Relaxed surfaces of Sn3Ir2Se3 (R-3)

Miller indices refer to the conventional cell with roughly a = 12.8 Å, c = 15.7 Å. A slab's termination, or an adsorbate's site, needn't be the most stable one. Unless it was free, the lattice is the bulk crystal's, which may come from another functional.

A (0001) slab with O added as an adsorbate (16 Ir, 1 O, 24 Se and 24 Sn atoms), relaxed in r2SCAN with the first 45 atoms held:
65
Lattice="12.7507 0 0 -6.3754 11.0424 0 0 0 24.7802" pbc="T T F"
Se -0.661 2.233 5.907
Se -2.175 7.453 5.996
Se 1.191 8.99 6.148
Se 3.197 3.001 6.922
Se 7.353 6.802 6.917
Se 8.575 1.187 6.999
Ir -0.053 0.271 7.153
Ir -3.229 5.591 7.266
Ir 0.112 10.923 7.314
Ir 3.272 5.426 7.367
Sn -1.116 4.203 7.617
Sn -1.922 9.379 7.615
Sn 2.867 7.945 7.701
Sn 5.201 1.877 8.372
Sn 8.463 3.482 8.377
Sn 7.38 9.255 8.37
Sn 5.537 5.684 8.486
Sn 10.607 0.098 8.572
Sn 1.234 1.903 8.571
Sn -3.201 6.68 9.533
Sn 2.153 5.013 9.576
Sn 1.01 10.394 9.6
Ir -0.007 3.705 9.923
Ir 6.363 3.659 9.9
Ir -3.218 9.205 9.863
Se 3.132 0.696 10.043
Ir 3.245 9.194 9.961
Se 10.574 2.338 10.114
Se 5.49 8.004 10.074
Se 4.162 3.835 11.125
Se -1.259 5.586 11.095
Se -0.96 9.346 11.126
Se 7.335 1.697 11.154
Se 7.634 5.456 11.185
Se 2.214 7.208 11.155
Se 0.886 3.038 12.206
Se -4.198 8.704 12.166
Se 3.244 10.346 12.237
Ir 3.131 1.849 12.319
Ir 9.593 1.837 12.417
Ir 6.383 7.338 12.358
Ir 0.012 7.383 12.38
Sn 5.366 0.648 12.68
Sn 9.576 4.363 12.747
Sn 4.223 6.03 12.704
Sn 5.151 9.15 13.698
Sn -4.244 10.933 13.701
Sn -0.978 1.827 13.895
Sn -2.175 7.506 13.868
Sn 1.147 9.154 13.895
Sn 0.983 5.472 13.951
Sn 8.277 1.604 14.613
Sn 3.615 3.078 14.557
Sn 7.069 6.618 14.806
Ir 6.247 0.101 14.977
Ir 9.441 5.417 15.024
Ir 3.496 5.625 15.022
Ir 6.42 10.79 15.129
Se -1.047 4.305 15.31
Se 3.148 8.103 15.34
Se -2.227 9.829 15.262
O 5.321 5.783 15.686
Se 5.292 2.04 16.173
Se 8.323 3.666 16.234
Se 6.875 8.838 16.399

A (0001) slab with O added as an adsorbate (16 Ir, 1 O, 24 Se and 24 Sn atoms), relaxed in r2SCAN with the first 45 atoms held:
65
Lattice="12.7507 0 0 -6.3754 11.0424 0 0 0 24.7802" pbc="T T F"
Se -0.661 2.233 5.907
Se -2.175 7.453 5.996
Se 1.191 8.99 6.148
Se 3.197 3.001 6.922
Se 7.353 6.802 6.917
Se 8.575 1.187 6.999
Ir -0.053 0.271 7.153
Ir -3.229 5.591 7.266
Ir 0.112 10.923 7.314
Ir 3.272 5.426 7.367
Sn -1.116 4.203 7.617
Sn -1.922 9.379 7.615
Sn 2.867 7.945 7.701
Sn 5.201 1.877 8.372
Sn 8.463 3.482 8.377
Sn 7.38 9.255 8.37
Sn 5.537 5.684 8.486
Sn 10.607 0.098 8.572
Sn 1.234 1.903 8.571
Sn -3.201 6.68 9.533
Sn 2.153 5.013 9.576
Sn 1.01 10.394 9.6
Ir -0.007 3.705 9.923
Ir 6.363 3.659 9.9
Ir -3.218 9.205 9.863
Se 3.132 0.696 10.043
Ir 3.245 9.194 9.961
Se 10.574 2.338 10.114
Se 5.49 8.004 10.074
Se 4.162 3.835 11.125
Se -1.259 5.586 11.095
Se -0.96 9.346 11.126
Se 7.335 1.697 11.154
Se 7.634 5.456 11.185
Se 2.214 7.208 11.155
Se 0.886 3.038 12.206
Se -4.198 8.704 12.166
Se 3.244 10.346 12.237
Ir 3.131 1.849 12.319
Ir 9.593 1.837 12.417
Ir 6.383 7.338 12.358
Ir 0.012 7.383 12.38
Sn 5.366 0.648 12.68
Sn 9.576 4.363 12.747
Sn 4.223 6.03 12.704
Sn 0.884 5.349 13.73
Sn 5.148 9.146 13.713
Sn -4.273 10.963 13.714
Sn -2.09 7.569 13.904
Sn 1.161 9.139 13.925
Sn 11.592 1.824 14.157
Sn 8.333 1.483 14.616
Sn 3.522 3.103 14.571
Sn 7.51 6.808 14.656
Ir 3.116 5.619 14.914
Ir 6.237 0.095 14.979
Ir -3.106 5.423 15.034
Ir 6.412 10.757 15.176
Se -2.226 9.86 15.286
Se -0.87 4.345 15.383
Se 3.18 8.044 15.367
O 9.892 2.017 15.973
Se 5.229 2.085 16.119
Se 8.783 3.527 16.264
Se 7.083 8.773 16.359

A (0001) slab with O added as an adsorbate (16 Ir, 1 O, 24 Se and 24 Sn atoms), relaxed in r2SCAN with the first 45 atoms held:
65
Lattice="12.7507 0 0 -6.3754 11.0424 0 0 0 24.7802" pbc="T T F"
Se -0.661 2.233 5.907
Se -2.175 7.453 5.996
Se 1.191 8.99 6.148
Se 3.197 3.001 6.922
Se 7.353 6.802 6.917
Se 8.575 1.187 6.999
Ir -0.053 0.271 7.153
Ir -3.229 5.591 7.266
Ir 0.112 10.923 7.314
Ir 3.272 5.426 7.367
Sn -1.116 4.203 7.617
Sn -1.922 9.379 7.615
Sn 2.867 7.945 7.701
Sn 5.201 1.877 8.372
Sn 8.463 3.482 8.377
Sn 7.38 9.255 8.37
Sn 5.537 5.684 8.486
Sn 10.607 0.098 8.572
Sn 1.234 1.903 8.571
Sn -3.201 6.68 9.533
Sn 2.153 5.013 9.576
Sn 1.01 10.394 9.6
Ir -0.007 3.705 9.923
Ir 6.363 3.659 9.9
Ir -3.218 9.205 9.863
Se 3.132 0.696 10.043
Ir 3.245 9.194 9.961
Se 10.574 2.338 10.114
Se 5.49 8.004 10.074
Se 4.162 3.835 11.125
Se -1.259 5.586 11.095
Se -0.96 9.346 11.126
Se 7.335 1.697 11.154
Se 7.634 5.456 11.185
Se 2.214 7.208 11.155
Se 0.886 3.038 12.206
Se -4.198 8.704 12.166
Se 3.244 10.346 12.237
Ir 3.131 1.849 12.319
Ir 9.593 1.837 12.417
Ir 6.383 7.338 12.358
Ir 0.012 7.383 12.38
Sn 5.366 0.648 12.68
Sn 9.576 4.363 12.747
Sn 4.223 6.03 12.704
Sn -4.233 10.967 13.735
Sn 0.847 5.358 13.792
Sn 5.123 9.131 13.754
Sn -1.009 1.806 13.891
Sn -2.098 7.552 13.894
Sn 1.173 9.164 13.905
Sn 3.517 3.087 14.58
Sn 7.434 6.637 14.605
Sn 8.289 1.648 14.659
Ir 3.111 5.604 14.916
Ir 6.255 0.106 14.971
Ir -3.131 5.429 15.014
Ir 6.405 10.798 15.153
Se -2.217 9.833 15.29
Se -0.959 4.222 15.374
Se 3.161 8.019 15.36
Se 5.177 2.03 16.145
O 6.541 7.469 16.25
Se 8.533 3.576 16.282
Se 6.629 9.183 16.777

A (0001) slab (16 Ir, 24 Se and 24 Sn atoms), relaxed in r2SCAN with the first 45 atoms held:
64
Lattice="12.7507 0 0 -6.3754 11.0424 0 0 0 24.7802" pbc="T T F"
Se -0.661 2.233 5.907
Se -2.175 7.453 5.996
Se 1.191 8.99 6.148
Se 3.197 3.001 6.922
Se 7.353 6.802 6.917
Se 8.575 1.187 6.999
Ir -0.053 0.271 7.153
Ir -3.229 5.591 7.266
Ir 0.112 10.923 7.314
Ir 3.272 5.426 7.367
Sn -1.116 4.203 7.617
Sn -1.922 9.379 7.615
Sn 2.867 7.945 7.701
Sn 5.201 1.877 8.372
Sn 8.463 3.482 8.377
Sn 7.38 9.255 8.37
Sn 5.537 5.684 8.486
Sn 10.607 0.098 8.572
Sn 1.234 1.903 8.571
Sn -3.201 6.68 9.533
Sn 2.153 5.013 9.576
Sn 1.01 10.394 9.6
Ir -0.007 3.705 9.923
Ir 6.363 3.659 9.9
Ir -3.218 9.205 9.863
Se 3.132 0.696 10.043
Ir 3.245 9.194 9.961
Se 10.574 2.338 10.114
Se 5.49 8.004 10.074
Se 4.162 3.835 11.125
Se -1.259 5.586 11.095
Se -0.96 9.346 11.126
Se 7.335 1.697 11.154
Se 7.634 5.456 11.185
Se 2.214 7.208 11.155
Se 0.886 3.038 12.206
Se -4.198 8.704 12.166
Se 3.244 10.346 12.237
Ir 3.131 1.849 12.319
Ir 9.593 1.837 12.417
Ir 6.383 7.338 12.358
Ir 0.012 7.383 12.38
Sn 5.366 0.648 12.68
Sn 9.576 4.363 12.747
Sn 4.223 6.03 12.704
Sn 5.142 9.139 13.708
Sn -4.23 10.945 13.708
Sn 0.839 5.361 13.797
Sn -1.002 1.788 13.908
Sn -2.089 7.56 13.903
Sn 1.175 9.167 13.909
Sn 3.508 3.097 14.579
Sn 8.305 1.658 14.668
Sn 7.487 6.834 14.665
Ir 3.105 5.615 14.914
Ir 6.266 0.121 14.966
Ir -3.147 5.45 15.014
Ir 6.429 10.772 15.126
Se -2.196 9.856 15.281
Se -0.976 4.241 15.364
Se 3.177 8.039 15.356
Se 5.192 2.059 16.131
Se 8.573 3.577 16.295
Se 7.033 8.809 16.373

A (0001) slab with S added as an adsorbate (16 Ir, 1 S, 24 Se and 24 Sn atoms, net moment 2 μB), relaxed in r2SCAN with the first 45 atoms held:
65
Lattice="12.7507 0 0 -6.3754 11.0424 0 0 0 24.7802" pbc="T T F"
Se -0.661 2.233 5.907
Se -2.175 7.453 5.996
Se 1.191 8.99 6.148
Se 3.197 3.001 6.922
Se 7.353 6.802 6.917
Se 8.575 1.187 6.999
Ir -0.053 0.271 7.153
Ir -3.229 5.591 7.266
Ir 0.112 10.923 7.314
Ir 3.272 5.426 7.367
Sn -1.116 4.203 7.617
Sn -1.922 9.379 7.615
Sn 2.867 7.945 7.701
Sn 5.201 1.877 8.372
Sn 8.463 3.482 8.377
Sn 7.38 9.255 8.37
Sn 5.537 5.684 8.486
Sn 10.607 0.098 8.572
Sn 1.234 1.903 8.571
Sn -3.201 6.68 9.533
Sn 2.153 5.013 9.576
Sn 1.01 10.394 9.6
Ir -0.007 3.705 9.923
Ir 6.363 3.659 9.9
Ir -3.218 9.205 9.863
Se 3.132 0.696 10.043
Ir 3.245 9.194 9.961
Se 10.574 2.338 10.114
Se 5.49 8.004 10.074
Se 4.162 3.835 11.125
Se -1.259 5.586 11.095
Se -0.96 9.346 11.126
Se 7.335 1.697 11.154
Se 7.634 5.456 11.185
Se 2.214 7.208 11.155
Se 0.886 3.038 12.206
Se -4.198 8.704 12.166
Se 3.244 10.346 12.237
Ir 3.131 1.849 12.319
Ir 9.593 1.837 12.417
Ir 6.383 7.338 12.358
Ir 0.012 7.383 12.38
Sn 5.366 0.648 12.68
Sn 9.576 4.363 12.747
Sn 4.223 6.03 12.704
Sn 5.15 9.144 13.704
Sn -4.239 10.929 13.695
Sn -0.979 1.82 13.89
Sn 0.939 5.441 13.878
Sn -2.143 7.512 13.876
Sn 1.156 9.155 13.89
Sn 8.291 1.603 14.618
Sn 3.582 3.075 14.567
Sn 7.217 6.669 14.771
Ir 6.252 0.106 14.976
Ir 9.515 5.41 15.026
Ir 3.341 5.596 15.008
Ir 6.427 10.793 15.123
Se -0.997 4.282 15.322
Se 3.141 8.091 15.319
Se -2.216 9.83 15.261
S 5.32 5.557 16.124
Se 5.294 2.023 16.175
Se 8.415 3.648 16.247
Se 6.987 8.861 16.38

A (0001) slab with S added as an adsorbate (16 Ir, 1 S, 24 Se and 24 Sn atoms), relaxed in r2SCAN with the first 45 atoms held:
65
Lattice="12.7507 0 0 -6.3754 11.0424 0 0 0 24.7802" pbc="T T F"
Se -0.661 2.233 5.907
Se -2.175 7.453 5.996
Se 1.191 8.99 6.148
Se 3.197 3.001 6.922
Se 7.353 6.802 6.917
Se 8.575 1.187 6.999
Ir -0.053 0.271 7.153
Ir -3.229 5.591 7.266
Ir 0.112 10.923 7.314
Ir 3.272 5.426 7.367
Sn -1.116 4.203 7.617
Sn -1.922 9.379 7.615
Sn 2.867 7.945 7.701
Sn 5.201 1.877 8.372
Sn 8.463 3.482 8.377
Sn 7.38 9.255 8.37
Sn 5.537 5.684 8.486
Sn 10.607 0.098 8.572
Sn 1.234 1.903 8.571
Sn -3.201 6.68 9.533
Sn 2.153 5.013 9.576
Sn 1.01 10.394 9.6
Ir -0.007 3.705 9.923
Ir 6.363 3.659 9.9
Ir -3.218 9.205 9.863
Se 3.132 0.696 10.043
Ir 3.245 9.194 9.961
Se 10.574 2.338 10.114
Se 5.49 8.004 10.074
Se 4.162 3.835 11.125
Se -1.259 5.586 11.095
Se -0.96 9.346 11.126
Se 7.335 1.697 11.154
Se 7.634 5.456 11.185
Se 2.214 7.208 11.155
Se 0.886 3.038 12.206
Se -4.198 8.704 12.166
Se 3.244 10.346 12.237
Ir 3.131 1.849 12.319
Ir 9.593 1.837 12.417
Ir 6.383 7.338 12.358
Ir 0.012 7.383 12.38
Sn 5.366 0.648 12.68
Sn 9.576 4.363 12.747
Sn 4.223 6.03 12.704
Sn 5.16 9.16 13.723
Sn 0.816 5.374 13.813
Sn -4.175 10.983 13.808
Sn -1.003 1.785 13.912
Sn -2.096 7.518 13.871
Sn 1.177 9.166 13.898
Sn 8.25 1.653 14.639
Sn 3.334 3.143 14.57
Sn 7.493 6.868 14.661
Ir 3.093 5.676 14.912
Ir 6.218 0.088 14.986
Ir 9.576 5.441 15.009
Ir 6.446 10.791 15.15
Se -2.165 9.726 15.3
Se -1.008 4.23 15.371
Se 3.175 8.091 15.385
Se 5.085 1.874 16.217
Se 8.35 3.624 16.216
S 2.775 1.519 16.403
Se 7.118 8.824 16.374

A (0001) slab with S added as an adsorbate (16 Ir, 1 S, 24 Se and 24 Sn atoms), relaxed in r2SCAN with the first 45 atoms held:
65
Lattice="12.7507 0 0 -6.3754 11.0424 0 0 0 24.7802" pbc="T T F"
Se -0.661 2.233 5.907
Se -2.175 7.453 5.996
Se 1.191 8.99 6.148
Se 3.197 3.001 6.922
Se 7.353 6.802 6.917
Se 8.575 1.187 6.999
Ir -0.053 0.271 7.153
Ir -3.229 5.591 7.266
Ir 0.112 10.923 7.314
Ir 3.272 5.426 7.367
Sn -1.116 4.203 7.617
Sn -1.922 9.379 7.615
Sn 2.867 7.945 7.701
Sn 5.201 1.877 8.372
Sn 8.463 3.482 8.377
Sn 7.38 9.255 8.37
Sn 5.537 5.684 8.486
Sn 10.607 0.098 8.572
Sn 1.234 1.903 8.571
Sn -3.201 6.68 9.533
Sn 2.153 5.013 9.576
Sn 1.01 10.394 9.6
Ir -0.007 3.705 9.923
Ir 6.363 3.659 9.9
Ir -3.218 9.205 9.863
Se 3.132 0.696 10.043
Ir 3.245 9.194 9.961
Se 10.574 2.338 10.114
Se 5.49 8.004 10.074
Se 4.162 3.835 11.125
Se -1.259 5.586 11.095
Se -0.96 9.346 11.126
Se 7.335 1.697 11.154
Se 7.634 5.456 11.185
Se 2.214 7.208 11.155
Se 0.886 3.038 12.206
Se -4.198 8.704 12.166
Se 3.244 10.346 12.237
Ir 3.131 1.849 12.319
Ir 9.593 1.837 12.417
Ir 6.383 7.338 12.358
Ir 0.012 7.383 12.38
Sn 5.366 0.648 12.68
Sn 9.576 4.363 12.747
Sn 4.223 6.03 12.704
Sn 5.236 9.195 13.691
Sn -4.208 10.931 13.694
Sn 0.91 5.4 13.841
Sn 1.063 9.246 13.771
Sn -1.003 1.833 13.911
Sn -2.122 7.525 13.89
Sn 3.554 3.047 14.574
Sn 8.335 1.689 14.694
Sn 7.326 6.765 14.76
Ir 6.306 0.12 14.982
Ir 3.232 5.534 14.963
Ir 9.551 5.456 15.009
Ir 6.468 10.844 15.119
Se -1.001 4.279 15.321
Se -2.164 9.85 15.251
Se 3.675 7.921 15.716
Se 5.249 2.037 16.129
Se 8.503 3.621 16.305
S 5.055 6.221 16.26
Se 7.304 8.987 16.333

A (0001) slab (16 Ir, 24 Se and 24 Sn atoms), relaxed in HSE06+D4 with the first 45 atoms held:
64
Lattice="12.7507 0 0 -6.3754 11.0424 0 0 0 24.7802" pbc="T T F"
Se -0.661 2.233 5.907
Se -2.175 7.453 5.996
Se 1.191 8.99 6.148
Se 3.197 3.001 6.922
Se 7.353 6.802 6.917
Se 8.575 1.187 6.999
Ir -0.053 0.271 7.153
Ir -3.229 5.591 7.266
Ir 0.112 10.923 7.314
Ir 3.272 5.426 7.367
Sn -1.116 4.203 7.617
Sn -1.922 9.379 7.615
Sn 2.867 7.945 7.701
Sn 5.201 1.877 8.372
Sn 8.463 3.482 8.377
Sn 7.38 9.255 8.37
Sn 5.537 5.684 8.486
Sn 10.607 0.098 8.572
Sn 1.234 1.903 8.571
Sn -3.201 6.68 9.533
Sn 2.153 5.013 9.576
Sn 1.01 10.394 9.6
Ir -0.007 3.705 9.923
Ir 6.363 3.659 9.9
Ir -3.218 9.205 9.863
Se 3.132 0.696 10.043
Ir 3.245 9.194 9.961
Se 10.574 2.338 10.114
Se 5.49 8.004 10.074
Se 4.162 3.835 11.125
Se -1.259 5.586 11.095
Se -0.96 9.346 11.126
Se 7.335 1.697 11.154
Se 7.634 5.456 11.185
Se 2.214 7.208 11.155
Se 0.886 3.038 12.206
Se -4.198 8.704 12.166
Se 3.244 10.346 12.237
Ir 3.131 1.849 12.319
Ir 9.593 1.837 12.417
Ir 6.383 7.338 12.358
Ir 0.012 7.383 12.38
Sn 5.366 0.648 12.68
Sn 9.576 4.363 12.747
Sn 4.223 6.03 12.704
Sn 5.143 9.141 13.682
Sn -4.228 10.934 13.668
Sn 0.84 5.352 13.753
Sn -0.997 1.803 13.858
Sn -2.088 7.575 13.863
Sn 1.183 9.168 13.868
Sn 3.503 3.103 14.542
Sn 8.283 1.675 14.63
Sn 7.51 6.854 14.63
Ir 6.275 0.11 14.937
Ir 3.096 5.615 14.894
Ir -3.132 5.475 14.982
Ir 6.428 10.788 15.079
Se -2.199 9.861 15.209
Se -0.98 4.238 15.29
Se 3.176 8.053 15.286
Se 5.185 2.054 16.061
Se 8.547 3.607 16.214
Se 7.032 8.817 16.3

A (0001) slab with O added as an adsorbate (16 Ir, 1 O, 24 Se and 24 Sn atoms), relaxed in HSE06+D4 with the first 45 atoms held:
65
Lattice="12.7507 0 0 -6.3754 11.0424 0 0 0 24.7802" pbc="T T F"
Se -0.661 2.233 5.907
Se -2.175 7.453 5.996
Se 1.191 8.99 6.148
Se 3.197 3.001 6.922
Se 7.353 6.802 6.917
Se 8.575 1.187 6.999
Ir -0.053 0.271 7.153
Ir -3.229 5.591 7.266
Ir 0.112 10.923 7.314
Ir 3.272 5.426 7.367
Sn -1.116 4.203 7.617
Sn -1.922 9.379 7.615
Sn 2.867 7.945 7.701
Sn 5.201 1.877 8.372
Sn 8.463 3.482 8.377
Sn 7.38 9.255 8.37
Sn 5.537 5.684 8.486
Sn 10.607 0.098 8.572
Sn 1.234 1.903 8.571
Sn -3.201 6.68 9.533
Sn 2.153 5.013 9.576
Sn 1.01 10.394 9.6
Ir -0.007 3.705 9.923
Ir 6.363 3.659 9.9
Ir -3.218 9.205 9.863
Se 3.132 0.696 10.043
Ir 3.245 9.194 9.961
Se 10.574 2.338 10.114
Se 5.49 8.004 10.074
Se 4.162 3.835 11.125
Se -1.259 5.586 11.095
Se -0.96 9.346 11.126
Se 7.335 1.697 11.154
Se 7.634 5.456 11.185
Se 2.214 7.208 11.155
Se 0.886 3.038 12.206
Se -4.198 8.704 12.166
Se 3.244 10.346 12.237
Ir 3.131 1.849 12.319
Ir 9.593 1.837 12.417
Ir 6.383 7.338 12.358
Ir 0.012 7.383 12.38
Sn 5.366 0.648 12.68
Sn 9.576 4.363 12.747
Sn 4.223 6.03 12.704
Sn 0.859 5.35 13.717
Sn 5.151 9.15 13.672
Sn -4.246 10.939 13.661
Sn -1.043 1.835 13.928
Sn -2.083 7.576 13.869
Sn 1.173 9.152 13.876
Sn 3.518 3.106 14.534
Sn 8.368 1.492 14.625
Sn 7.529 6.86 14.617
Ir 6.264 0.1 14.942
Ir 3.096 5.613 14.892
Ir -3.123 5.458 14.996
Ir 6.415 10.803 15.083
Se -2.209 9.873 15.198
Se -0.94 4.284 15.278
Se 3.185 8.052 15.278
Se 5.253 2.104 16.027
O 9.663 2.149 16.099
Se 8.603 3.653 16.201
Se 7.085 8.826 16.27

A (0001) slab with S added as an adsorbate (16 Ir, 1 S, 24 Se and 24 Sn atoms, net moment 2 μB), relaxed in HSE06+D4 with the first 45 atoms held:
65
Lattice="12.7507 0 0 -6.3754 11.0424 0 0 0 24.7802" pbc="T T F"
Se -0.661 2.233 5.907
Se -2.175 7.453 5.996
Se 1.191 8.99 6.148
Se 3.197 3.001 6.922
Se 7.353 6.802 6.917
Se 8.575 1.187 6.999
Ir -0.053 0.271 7.153
Ir -3.229 5.591 7.266
Ir 0.112 10.923 7.314
Ir 3.272 5.426 7.367
Sn -1.116 4.203 7.617
Sn -1.922 9.379 7.615
Sn 2.867 7.945 7.701
Sn 5.201 1.877 8.372
Sn 8.463 3.482 8.377
Sn 7.38 9.255 8.37
Sn 5.537 5.684 8.486
Sn 10.607 0.098 8.572
Sn 1.234 1.903 8.571
Sn -3.201 6.68 9.533
Sn 2.153 5.013 9.576
Sn 1.01 10.394 9.6
Ir -0.007 3.705 9.923
Ir 6.363 3.659 9.9
Ir -3.218 9.205 9.863
Se 3.132 0.696 10.043
Ir 3.245 9.194 9.961
Se 10.574 2.338 10.114
Se 5.49 8.004 10.074
Se 4.162 3.835 11.125
Se -1.259 5.586 11.095
Se -0.96 9.346 11.126
Se 7.335 1.697 11.154
Se 7.634 5.456 11.185
Se 2.214 7.208 11.155
Se 0.886 3.038 12.206
Se -4.198 8.704 12.166
Se 3.244 10.346 12.237
Ir 3.131 1.849 12.319
Ir 9.593 1.837 12.417
Ir 6.383 7.338 12.358
Ir 0.012 7.383 12.38
Sn 5.366 0.648 12.68
Sn 9.576 4.363 12.747
Sn 4.223 6.03 12.704
Sn -4.242 10.923 13.648
Sn 5.152 9.144 13.669
Sn -0.973 1.827 13.837
Sn 0.935 5.439 13.839
Sn -2.147 7.527 13.833
Sn 1.165 9.153 13.848
Sn 3.596 3.093 14.514
Sn 8.279 1.598 14.572
Sn 7.227 6.682 14.722
Ir 6.274 0.093 14.943
Ir 9.509 5.437 14.994
Ir 3.327 5.596 14.981
Ir 6.424 10.807 15.066
Se -1.017 4.282 15.231
Se 3.149 8.084 15.241
Se -2.206 9.849 15.178
Se 5.359 2.078 16.053
S 5.317 5.565 16.053
Se 8.393 3.67 16.165
Se 6.984 8.857 16.288

A (0001) slab (16 Ir, 24 Se and 24 Sn atoms), relaxed in RPBE:
64
Lattice="12.9475 0 0 -6.4737 11.2128 0 0 0 24.9344" pbc="T T F"
Se -0.653 2.251 7.137
Se -2.233 7.56 7.24
Se 1.214 9.141 7.4
Se 3.271 3.073 8.169
Se 7.479 6.9 8.173
Se 8.691 1.208 8.256
Ir -0.062 0.285 8.411
Ir 9.66 5.679 8.535
Ir 3.331 5.508 8.643
Ir 0.124 11.089 8.586
Sn -1.148 4.256 8.895
Sn -1.943 9.519 8.891
Sn 2.911 8.064 8.986
Sn 7.502 9.417 9.648
Sn 5.294 1.905 9.664
Sn 8.582 3.541 9.669
Sn 1.253 1.944 9.842
Sn 5.628 5.769 9.782
Sn 10.77 0.095 9.859
Sn -3.261 6.792 10.831
Sn 2.181 5.087 10.875
Sn 1.034 10.552 10.906
Ir 6.461 3.716 11.231
Ir -0.011 3.758 11.234
Ir -3.266 9.354 11.173
Ir 3.3 9.334 11.281
Se 3.179 0.701 11.353
Se 10.74 2.378 11.432
Se 5.569 8.134 11.393
Se -1.267 5.668 12.415
Se 7.457 1.732 12.483
Se 4.226 3.882 12.45
Se 7.741 5.545 12.52
Se 2.248 7.331 12.484
Se -0.983 9.48 12.451
Se 0.905 3.079 13.541
Se -4.267 8.835 13.502
Se 3.294 10.512 13.581
Ir 3.173 1.879 13.653
Ir 0.013 7.497 13.704
Ir 6.485 7.455 13.701
Ir 9.74 1.859 13.761
Sn 5.44 0.661 14.029
Sn 9.735 4.421 14.103
Sn 4.293 6.126 14.06
Sn 5.221 9.269 15.093
Sn -4.296 11.118 15.075
Sn 0.846 5.443 15.152
Sn -1.028 1.795 15.286
Sn -2.109 7.671 15.265
Sn 1.18 9.308 15.27
Sn 3.562 3.149 15.948
Sn 8.416 1.694 16.043
Sn 7.622 6.956 16.039
Ir 6.35 0.124 16.348
Ir 3.142 5.705 16.292
Ir -3.186 5.534 16.399
Ir 6.536 10.928 16.523
Se -2.217 10.005 16.678
Se -1.005 4.313 16.762
Se 3.202 8.14 16.765
Se 5.26 2.071 17.535
Se 8.707 3.653 17.694
Se 7.127 8.962 17.798

A (0001) slab with H added as an adsorbate (1 H, 16 Ir, 24 Se and 24 Sn atoms, net moment 1 μB), relaxed in RPBE with the first 45 atoms held:
65
Lattice="12.9475 0 0 -6.4737 11.2128 0 0 0 24.9344" pbc="T T F"
Se -0.653 2.251 5.887
Se -2.233 7.56 5.99
Se 1.214 9.141 6.15
Se 3.271 3.073 6.919
Se 7.479 6.9 6.923
Se 8.691 1.208 7.006
Ir -0.062 0.285 7.161
Ir 9.66 5.679 7.285
Ir 0.124 11.089 7.336
Ir 3.331 5.508 7.393
Sn -1.148 4.256 7.645
Sn -1.943 9.519 7.641
Sn 2.911 8.064 7.736
Sn 5.294 1.905 8.414
Sn 8.582 3.541 8.419
Sn 7.502 9.417 8.398
Sn 5.628 5.769 8.532
Sn 10.77 0.095 8.609
Sn 1.253 1.944 8.592
Sn 2.181 5.087 9.625
Sn -3.261 6.792 9.581
Sn 1.034 10.552 9.656
Ir -3.266 9.354 9.923
Ir 6.461 3.716 9.981
Ir -0.011 3.758 9.984
Ir 3.3 9.334 10.031
Se 3.179 0.701 10.103
Se 5.569 8.134 10.143
Se 10.74 2.378 10.182
Se 7.457 1.732 11.233
Se 4.226 3.882 11.2
Se -1.267 5.668 11.165
Se 2.248 7.331 11.234
Se -0.983 9.48 11.201
Se 7.741 5.545 11.27
Se 0.905 3.079 12.291
Se -4.267 8.835 12.252
Se 3.294 10.512 12.331
Ir 3.173 1.879 12.403
Ir 9.74 1.859 12.511
Ir 0.013 7.497 12.454
Ir 6.485 7.455 12.451
Sn 5.44 0.661 12.779
Sn 4.293 6.126 12.81
Sn 9.735 4.421 12.853
Sn 0.852 5.45 13.907
Sn 5.238 9.298 13.881
Sn -4.206 11.104 13.864
Sn -1.04 1.825 14.018
Sn -2.101 7.658 14.016
Sn 1.196 9.309 14.009
Sn 3.57 3.143 14.703
Sn 8.41 1.695 14.79
Sn 7.63 6.93 14.76
Ir 3.148 5.697 15.044
Ir 6.359 0.116 15.095
Ir -3.182 5.52 15.153
Ir -6.292 11.056 15.343
Se -1.004 4.298 15.507
Se 3.193 8.122 15.52
Se -2.186 9.973 15.455
H 0.873 1.255 15.742
Se 5.255 2.052 16.295
Se 8.722 3.635 16.457
Se 7.118 8.991 16.498

A (0001) slab with H added as an adsorbate (1 H, 16 Ir, 24 Se and 24 Sn atoms, net moment 1 μB), relaxed in RPBE with the first 45 atoms held:
65
Lattice="12.9475 0 0 -6.4737 11.2128 0 0 0 24.9344" pbc="T T F"
Se -0.653 2.251 5.887
Se -2.233 7.56 5.99
Se 1.214 9.141 6.15
Se 3.271 3.073 6.919
Se 7.479 6.9 6.923
Se 8.691 1.208 7.006
Ir -0.062 0.285 7.161
Ir 9.66 5.679 7.285
Ir 0.124 11.089 7.336
Ir 3.331 5.508 7.393
Sn -1.148 4.256 7.645
Sn -1.943 9.519 7.641
Sn 2.911 8.064 7.736
Sn 5.294 1.905 8.414
Sn 8.582 3.541 8.419
Sn 7.502 9.417 8.398
Sn 5.628 5.769 8.532
Sn 10.77 0.095 8.609
Sn 1.253 1.944 8.592
Sn 2.181 5.087 9.625
Sn -3.261 6.792 9.581
Sn 1.034 10.552 9.656
Ir -3.266 9.354 9.923
Ir 6.461 3.716 9.981
Ir -0.011 3.758 9.984
Ir 3.3 9.334 10.031
Se 3.179 0.701 10.103
Se 5.569 8.134 10.143
Se 10.74 2.378 10.182
Se 7.457 1.732 11.233
Se 4.226 3.882 11.2
Se -1.267 5.668 11.165
Se 2.248 7.331 11.234
Se -0.983 9.48 11.201
Se 7.741 5.545 11.27
Se 0.905 3.079 12.291
Se -4.267 8.835 12.252
Se 3.294 10.512 12.331
Ir 3.173 1.879 12.403
Ir 9.74 1.859 12.511
Ir 0.013 7.497 12.454
Ir 6.485 7.455 12.451
Sn 5.44 0.661 12.779
Sn 4.293 6.126 12.81
Sn 9.735 4.421 12.853
Sn -4.296 11.103 13.806
Sn 0.836 5.464 13.944
Sn 5.192 9.248 13.855
Sn -1.008 1.796 14.004
Sn -2.122 7.658 14.006
Sn 1.193 9.291 14.034
Sn 3.541 3.211 14.672
Sn 8.425 1.651 14.754
Sn 7.6 7.005 14.785
Ir 6.355 0.129 15.109
Ir 3.068 5.686 15.142
Ir 9.698 5.513 15.16
Ir 6.536 10.931 15.259
Se -2.211 10.005 15.418
Se -1.055 4.297 15.488
Se 3.224 8.18 15.546
Se 5.43 2.149 16.22
Se 8.515 3.731 16.384
H 2.341 5.616 16.595
Se 7.188 8.996 16.554
